Relaxed surfaces of La3InSe6 (Cmc21)

Miller indices refer to the conventional cell with roughly a = 11.6 Å, b = 14.4 Å, c = 7.1 Å. A slab's termination, or an adsorbate's site, needn't be the most stable one. Unless it was free, the lattice is the bulk crystal's, which may come from another functional.

A (110) slab (4 In, 12 La and 24 Se atoms), relaxed in r2SCAN+rVV10:
40
Lattice="7.104 0 0 0 9.2998 0 0 0 32.6875" pbc="T T F"
Se 4.643 1.583 7.774
Se 4.993 5.885 8.501
La 3.361 8.249 8.724
Se 1.384 6.142 8.772
La 3.093 3.857 9.266
Se 1.508 1.219 9.75
In 6.05 1.352 9.898
La 6.552 6.073 10.94
Se 4.921 8.658 11.166
Se 5.12 3.249 11.488
Se 1.588 4.028 12.127
La 2.889 1.209 12.618
Se 1.367 7.91 12.623
In 2.694 5.9 13.607
Se 5.237 6.118 13.786
La 6.479 3.42 14.388
Se 4.983 0.874 14.636
Se 1.441 1.494 15.165
La 7.072 8.166 15.411
Se 1.342 5.421 15.768
Se 4.894 3.879 16.919
La 3.52 1.134 17.277
Se 4.993 7.806 17.522
Se 1.431 8.426 18.051
La 2.927 5.88 18.3
Se 1.685 3.182 18.901
In 6.246 3.4 19.081
Se 4.919 1.39 20.064
La 6.441 8.091 20.069
Se 5.14 5.272 20.561
Se 1.568 6.051 21.2
Se 1.369 0.642 21.521
La 3 3.227 21.748
In 2.498 7.947 22.79
Se 5.06 8.081 22.937
La 6.645 5.442 23.422
Se 4.936 3.158 23.916
La 6.913 1.051 23.964
Se 1.441 3.415 24.186
Se 1.091 7.717 24.914

A (110) slab (4 In, 12 La and 24 Se atoms), relaxed in r2SCAN+rVV10:
40
Lattice="7.104 0 0 0 9.2998 0 0 0 33.1861" pbc="T T F"
Se 1.566 3.738 7.893
Se 1.337 7.863 8.336
La 2.647 1.107 8.602
In 2.644 5.765 9.197
Se 5.169 6.077 9.222
La 6.548 3.613 10.116
Se 5.001 0.98 10.155
La 6.992 8.065 11.044
Se 1.303 1.45 11.05
Se 1.36 5.432 11.488
Se 4.878 3.873 12.633
La 3.534 1.112 12.971
Se 4.989 7.806 13.219
Se 1.435 8.4 13.737
La 2.923 5.875 14.023
Se 1.667 3.143 14.607
In 6.224 3.382 14.788
Se 4.88 1.37 15.735
La 6.487 8.112 15.783
Se 5.124 5.256 16.277
Se 1.572 6.028 16.91
La 2.935 3.172 17.403
Se 1.328 0.614 17.451
In 2.672 7.903 18.398
Se 5.219 8.141 18.58
La 6.475 5.409 19.163
Se 4.987 2.884 19.449
Se 1.437 3.478 19.967
La 7.086 0.872 20.215
Se 1.326 7.411 20.554
Se 4.912 5.852 21.698
Se 4.855 0.534 22.136
La 3.44 3.219 22.142
Se 1.449 1.004 23.031
La 2.996 7.671 23.07
Se 1.617 5.207 23.964
In 6.196 5.519 23.989
La 6.199 0.878 24.585
Se 4.889 3.421 24.851
Se 5.118 7.546 25.293

A (221) slab (6 In, 18 La and 36 Se atoms), relaxed in r2SCAN+rVV10 with the first 20 atoms held:
60
Lattice="9.2998 0 0 1.9842 16.8646 0 0 0 26.6854" pbc="T T F"
Se 5.254 3.573 11.647
Se 10.431 16.017 11.783
Se 1.378 3.077 11.99
La 5.88 0.505 12.379
Se 9.906 7.005 12.44
In 7.893 8.64 12.365
La 8.113 4.466 12.777
Se 2.837 11.155 12.791
Se 6.03 6.902 13.034
La 10.166 13.355 13.208
La 3.171 8.303 13.371
In 3.391 3.695 13.505
La 1.118 0.453 13.605
Se 8.132 10.887 13.573
Se 7.401 14.667 13.645
La 5.404 12.264 13.769
Se 7.787 1.858 14.144
Se 3.497 14.434 14.257
Se 3.884 1.4 14.612
Se 3.152 5.734 15.038
Se 7.54 14.265 7.786
Se 10.405 9.914 7.976
Se 3.323 13.951 8.191
Se 0.734 1.053 8.268
Se 3.032 5.129 8.741
La 7.995 11.401 8.717
La 10.128 15.394 8.979
In 8.169 2.497 9.062
Se 6.096 1.023 9.225
La 1.033 7.318 9.442
In 5.524 14.487 9.455
La 3.143 2.342 9.642
Se 8.112 4.978 9.555
Se 7.44 8.566 9.75
La 2.96 11.382 9.811
La 5.379 6.265 10.124
Se 3.557 8.485 10.408
Se 9.759 12.785 10.376
Se 5.809 12.151 10.67
Se 5.196 16.548 11.077
Se 5.241 9.54 15.438
Se 8.31 5.134 15.549
Se 1.33 9.086 15.661
Se 9.789 13.105 16.27
In 7.745 14.787 16.254
La 5.808 6.515 16.588
La 8.091 10.474 16.558
Se 0.944 0.221 16.739
Se 6.02 12.88 16.775
La 8.06 2.475 17.041
La 3.194 14.068 17.113
La 1.03 6.483 17.286
In 3.329 9.663 17.342
La 3.411 1.967 17.473
Se 5.844 0.087 17.583
Se 5.58 3.849 17.862
Se 7.892 8.026 18.058
Se 1.166 3.681 18.291
Se 3.635 7.373 18.478
Se 2.963 11.704 18.742

A (021) slab (6 In, 18 La and 36 Se atoms), relaxed in r2SCAN+rVV10 with the first 29 atoms held:
60
Lattice="11.6647 0 0 -5.8324 10.1457 0 0 0 30.8745" pbc="T T F"
Se -1.886 3.795 12.892
Se 1.886 3.795 12.892
Se 5.832 3.919 12.911
La 0 1.436 13.141
Se -1.998 8.298 13.264
Se 1.998 8.298 13.264
In 0 9.931 13.535
Se 5.832 8.399 13.625
La 0 5.973 13.667
La 3.672 3.492 15.235
La 7.993 3.492 15.235
Se 1.998 0.988 15.458
Se 9.667 0.988 15.458
Se 5.832 1.347 15.566
La -3.672 8.026 15.764
La 3.672 8.026 15.764
Se -1.886 5.678 16.021
Se 1.886 5.678 16.021
Se 5.832 5.694 16.145
In 0 1.227 17.096
Se -1.886 8.769 17.964
Se 1.886 8.769 17.964
Se 5.832 8.893 17.983
La 0 6.41 18.213
Se 3.834 3.126 18.336
Se 7.83 3.126 18.336
In 5.832 4.759 18.607
La 5.832 0.801 18.739
Se 0 3.228 18.697
Se -3.922 8.781 7.798
Se 3.922 8.781 7.798
Se 1.968 3.298 8.164
Se 9.696 3.298 8.164
La 5.832 6.564 8.351
La 0 0.808 8.615
Se 5.832 3.618 8.601
In 0 4.56 9.034
La -2.306 8.68 10.185
La 2.306 8.68 10.185
Se 0 6.689 10.384
Se 3.806 6.185 10.541
Se 7.859 6.185 10.541
La 3.721 3.076 10.583
La 7.944 3.076 10.583
Se 5.832 0.65 10.968
Se 1.857 0.729 10.955
Se 9.807 0.729 10.955
In 5.832 6.367 12.125
La -3.715 8.563 20.225
La 3.715 8.563 20.225
Se -2.127 5.906 20.583
Se 2.127 5.906 20.583
Se 5.832 6.353 20.616
La 2.078 2.644 20.801
La 9.587 2.644 20.801
Se 0 0.394 21.169
Se 3.93 0.502 21.152
Se 7.734 0.502 21.152
In 0 5.64 21.902
Se 0 3.413 22.993

A (131) slab (6 In, 18 La and 36 Se atoms), relaxed in r2SCAN+rVV10 with the first 22 atoms held:
60
Lattice="11.7027 0 0 -1.5011 13.5749 0 0 0 26.6607" pbc="T T F"
Se 1.247 7.522 11.284
Se 8.828 5.233 11.598
Se 7.775 11.987 11.981
La 6.053 4.042 12.408
Se 3.127 4.489 12.506
Se 3.927 9.677 12.51
In 10.186 11.237 12.575
La 2.122 1.748 12.762
Se 10.819 2.02 12.893
Se 9.766 8.774 13.275
La 6.755 9.456 13.434
In 10.031 4.349 13.721
Se 5.807 6.644 13.732
La 8.206 0.567 13.808
La 2.821 7.163 13.792
Se 5.108 1.369 13.896
La 2.774 11.849 14.162
Se -0.162 12.718 14.169
Se 0.063 5.872 14.833
Se 7.881 3.534 15.005
Se 5.559 11.716 15.062
Se 1.438 9.428 15.377
Se 4.118 0.832 7.55
Se 3.393 7.872 8.212
Se 10.536 0.431 8.262
Se -0.51 5.391 8.732
La 0.216 13.534 8.822
Se 4.938 11.402 8.988
La 7.809 11.575 9.169
In 5.533 7.214 9.364
Se 5.432 4.728 9.497
In 5.528 0.199 9.565
La 2.335 5.309 9.717
Se -0.786 10.702 9.9
Se 1.402 2.498 10.009
La 10.158 2.904 10.007
Se 7.416 8.698 10.113
La 2.448 9.982 10.104
La 10.204 7.547 10.46
Se 7.342 1.61 10.877
Se 2.022 12.902 11.201
Se 1.904 2.623 15.708
Se 7.49 8.62 16.179
In 4.288 1.743 16.421
Se 9.455 0.307 16.459
La 6.461 5.885 16.515
La 10.467 8.368 16.478
Se 3.478 6.13 16.61
Se 2.181 12.908 17.03
La 0.716 0.115 17.113
La 0.779 4.855 17.527
La 6.978 11.104 17.538
In 2.745 8.546 17.57
Se 9.326 5.626 17.687
La 8.781 2.789 17.827
Se 9.919 10.979 17.801
Se 5.788 3.195 17.957
Se 0.627 7.585 18.704
Se 4.656 9.775 18.659
Se -0.203 2.394 18.84
